Relaxed point defects in NaNH2 (Fddd)

Each is one defect in a periodic cell, named by the atoms that it adds and removes. Nearby atoms may have rearranged, and its site needn't be the most stable one. Unless it was free, the lattice is the bulk crystal's, which may come from another functional.

One interstitial H atom (H41N20Na20, charge +1), loosely relaxed in r2SCAN:
81
Lattice="0 10.1788 0 -4.5073 5.0894 -7.8434 -9.0147 5.0894 3.9217" pbc="T T T"
H -4.228 10.901 -6.469
H -4.858 9.455 -6.295
N -4.59 5.097 -5.987
Na -6.789 11.235 -5.953
Na -6.9 14.232 -5.98
N -9.053 15.326 -5.859
N -4.509 10.242 -5.733
H -8.689 9.431 -5.374
H -9.341 10.882 -5.411
H -4.55 14.403 -5.443
H -4.885 5.761 -5.261
H -6.491 6.88 -4.503
H -7.079 8.352 -4.504
H -10.988 12.003 -4.494
H -11.649 13.443 -4.509
H -3.035 3.686 -4.333
N -6.887 12.747 -4.063
N -2.303 7.605 -3.988
Na -9.129 13.826 -3.985
Na -9.007 16.781 -3.954
N -11.291 17.835 -3.992
Na -4.527 8.636 -3.914
N -6.767 7.622 -3.849
Na -4.816 11.561 -3.81
N -11.324 12.727 -3.846
H -7.326 12.038 -3.46
H -6.646 13.474 -3.378
H -11.581 17.085 -3.352
H -2.642 6.945 -3.276
H -10.969 8.378 -3.337
H -4.334 5.622 -2.76
H -9.226 9.513 -2.583
H -4.987 4.193 -2.535
H -8.693 10.937 -2.132
N -9.077 15.288 -2.058
N -4.548 4.957 -2.004
Na -6.806 6.102 -1.979
N -4.542 10.137 -1.985
Na -11.338 11.225 -1.958
Na -2.251 4.14 -1.89
Na -6.774 9.027 -1.937
Na -11.293 14.2 -1.949
N -9.065 10.066 -1.732
Na -2.278 10.981 -1.724
H -4.254 9.318 -1.438
H -8.757 14.566 -1.401
H -9.398 16.016 -1.407
H -4.867 10.766 -1.24
H -11.234 17.678 -1.002
H -10.537 8.967 -0.924
H -2.593 8.261 -0.726
H -1.848 6.868 -0.594
H -6.548 11.93 -0.579
H -7.152 13.397 -0.601
N -11.135 8.308 -0.383
N -2.272 2.561 -0.145
Na -4.445 6.464 -0.139
N -6.634 7.554 -0.064
Na -0.027 1.499 0.002
Na -4.572 3.529 -0.045
N -2.239 7.616 -0.009
Na -9.094 11.678 0.106
N -6.841 12.677 0.063
Na -8.698 8.696 0.301
H -1.891 3.346 0.396
H -10.946 13.447 0.53
H -2.569 1.933 0.612
H -6.87 6.797 0.59
H -6.177 8.221 0.572
H -4.863 9.553 1.284
H -9.264 14.629 1.274
H -8.596 5.88 1.434
H -4.243 11.008 1.377
N -4.508 5.051 1.801
Na -6.762 14.198 1.94
Na -6.767 11.245 2.001
N -9.011 15.309 2.001
N -9.026 10.226 2.051
H -9.29 11.084 2.546
H -8.762 9.623 2.84
Na -9.01 13.782 3.871

One interstitial H atom (H41N20Na20, charge -1), relaxed in r2SCAN:
81
Lattice="0 10.1788 0 -4.5073 5.0894 -7.8434 -9.0147 5.0894 3.9217" pbc="T T T"
H -4.697 9.439 -6.511
H -4.137 10.923 -6.457
N -4.332 4.898 -6.105
Na -6.752 11.105 -5.904
N -4.449 10.17 -5.832
Na -6.722 14.158 -5.772
H -3.851 14.231 -5.774
H -8.754 9.378 -5.265
H -4.812 5.208 -5.25
H -9.157 10.9 -5.197
H -7.015 8.464 -4.714
H -11.479 13.441 -4.514
H -2.725 3.311 -4.375
H -10.802 12.007 -4.394
H -6.529 6.977 -4.309
N -6.836 12.456 -3.975
Na -8.902 16.724 -4.011
N -11.247 17.771 -4.036
N -6.828 7.875 -3.896
Na -4.532 8.661 -3.921
Na -13.465 11.585 -3.931
Na -4.538 11.643 -3.911
H -6.43 15.251 -3.918
N -2.295 2.549 -3.836
N -11.228 12.738 -3.81
Na -8.873 13.846 -3.82
H -6.52 13.346 -3.558
H -2.58 6.877 -3.382
H -10.939 8.341 -3.404
H -11.492 17.035 -3.363
H -1.986 8.344 -3.246
H -7.032 11.866 -3.159
H -4.798 4.94 -2.574
H -9.274 9.516 -2.559
H -8.767 11.011 -2.553
H -3.887 6.142 -2.071
Na -6.711 6.205 -2.091
Na -2.238 4.028 -1.968
Na -6.785 9.252 -1.984
N -4.463 10.159 -2.01
Na -2.237 11.21 -1.98
N -9.094 15.417 -1.966
N -9.052 10.272 -1.899
Na -11.304 11.251 -1.916
Na -11.226 14.232 -1.929
N -4.321 5.277 -1.727
H -4.202 9.386 -1.387
H -9.481 16.178 -1.397
H -4.733 10.88 -1.329
H -8.69 14.812 -1.24
H -11.044 17.163 -0.659
H -2.157 6.888 -0.626
H -6.371 12.013 -0.555
H -7.012 13.458 -0.626
H -2.653 8.385 -0.458
N -2.209 2.517 -0.086
N -6.863 7.686 -0.112
Na -9.102 8.722 -0.098
Na -4.456 3.662 0.013
Na -8.991 11.729 -0.017
N -11.254 12.743 -0.041
N -2.311 7.595 0.104
N -6.718 12.755 0.065
Na -4.634 6.663 0.196
H -7.258 6.908 0.43
H -1.828 3.244 0.532
H -2.531 1.828 0.605
H -6.612 8.345 0.635
H -8.695 5.792 1.343
H -4.208 10.656 1.264
H -9.335 14.528 1.273
H -5.025 9.303 1.401
N -9.016 10.188 1.842
Na -6.76 11.232 1.929
N -4.537 5.056 1.959
N -4.618 10.045 1.982
Na -6.748 14.231 1.974
N -9.017 15.218 1.964
H -8.656 9.459 2.471
H -9.382 10.871 2.518
Na -9.076 13.636 3.781

One interstitial H atom (H41N20Na20, atomic moments summing to 0.6 μB), relaxed in r2SCAN:
81
Lattice="0 10.1788 0 -4.5073 5.0894 -7.8434 -9.0147 5.0894 3.9217" pbc="T T T"
H -4.737 9.439 -6.503
H -4.146 10.91 -6.452
N -4.471 4.96 -5.999
Na -6.793 14.172 -5.959
Na -6.747 11.148 -5.918
N -4.462 10.16 -5.825
N -9.068 15.223 -5.837
H -4.038 14.312 -5.568
H -8.707 9.394 -5.317
H -4.767 5.486 -5.167
H -9.257 10.874 -5.231
H -7.028 8.263 -4.652
H -10.883 11.968 -4.453
H -11.549 13.409 -4.501
H -2.662 3.33 -4.402
H -6.306 6.89 -4.291
N -6.742 12.649 -4.044
Na -8.968 16.767 -3.983
N -11.255 17.803 -4.004
Na -4.498 8.697 -3.924
Na -13.507 11.631 -3.905
Na -4.503 11.617 -3.927
Na -8.958 13.807 -3.89
H -6.44 15.207 -3.904
N -2.293 2.563 -3.826
N -6.748 7.702 -3.837
N -11.227 12.706 -3.825
H -6.227 13.423 -3.599
H -2.55 6.844 -3.383
H -10.95 8.365 -3.361
H -1.975 8.317 -3.284
H -11.521 17.065 -3.34
H -7.068 12.121 -3.224
H -4.757 4.689 -2.661
H -9.307 9.486 -2.565
H -8.746 10.964 -2.551
H -4.025 6.042 -2.262
Na -6.769 9.205 -1.973
N -4.481 10.171 -2.016
Na -2.238 11.226 -1.959
N -9.042 15.34 -2.022
Na -2.253 4.039 -1.948
Na -6.777 6.208 -1.93
N -9.033 10.222 -1.902
Na -11.286 11.213 -1.936
Na -11.234 14.211 -1.939
N -4.454 5.214 -1.83
H -9.39 16.126 -1.457
H -4.215 9.411 -1.379
H -4.762 10.9 -1.348
H -8.712 14.703 -1.286
H -2.068 6.862 -0.647
H -2.617 8.348 -0.588
H -6.402 11.989 -0.552
H -7.046 13.438 -0.623
H -11.016 17.161 -0.626
N -2.24 2.54 -0.064
N -6.828 7.675 -0.061
N -11.268 12.711 -0.065
Na -4.5 3.632 -0.015
N -2.295 7.596 0.034
Na -9.073 8.711 -0.038
Na -8.998 11.696 -0.011
Na -4.575 6.636 0.115
N -6.742 12.738 0.065
H -7.194 6.934 0.55
H -2.581 1.844 0.611
H -1.878 3.264 0.569
H -6.556 8.386 0.629
H -4.248 10.788 1.278
H -9.339 14.562 1.331
H -8.691 5.827 1.407
H -4.939 9.369 1.433
N -4.513 5.068 1.914
N -9.031 10.192 1.868
Na -6.776 11.237 1.96
Na -6.749 14.219 1.958
N -9.012 15.249 2.023
H -8.678 9.465 2.504
H -9.356 10.898 2.541
Na -9.04 13.674 3.836
